Relaxed point defects in ScReB4 (Cmmm)

Each is one defect in a periodic cell, named by the atoms that it adds and removes. Nearby atoms may have rearranged, and its site needn't be the most stable one. Unless it was free, the lattice is the bulk crystal's, which may come from another functional.

One interstitial H atom (B16HRe4Sc4), relaxed in r2SCAN with the lattice free:
25
Lattice="-3.6144 -4.5721 -3.5261 -3.6276 4.5824 -3.526 3.6145 4.5721 -3.5261" pbc="T T T"
B -2.781 4.565 -8.853
Re -2.337 0.079 -7.093
H -1.918 1.675 -7.088
Sc -3.734 2.767 -7.093
Re -1.345 4.511 -7.093
Sc -0.066 7.284 -7.093
B -5.281 -1.461 -5.386
B -2.027 -1.467 -5.365
B -3.654 -0.88 -5.354
B -0.043 5.425 -5.362
B -1.658 6.02 -5.369
B 1.587 6.008 -5.43
B -0.903 -0.019 -5.315
B -3.658 0.852 -5.297
B -5.273 1.448 -5.29
B -1.666 3.112 -5.273
B 1.587 3.105 -5.294
B -0.039 3.692 -5.306
B -2.781 4.565 -5.333
B -2.027 1.436 -5.229
Sc -3.525 -2.757 -3.567
Re -2.381 -0.037 -3.567
Sc -0.042 1.807 -3.567
Re -1.325 4.583 -3.567
B -0.903 -0.018 -1.818
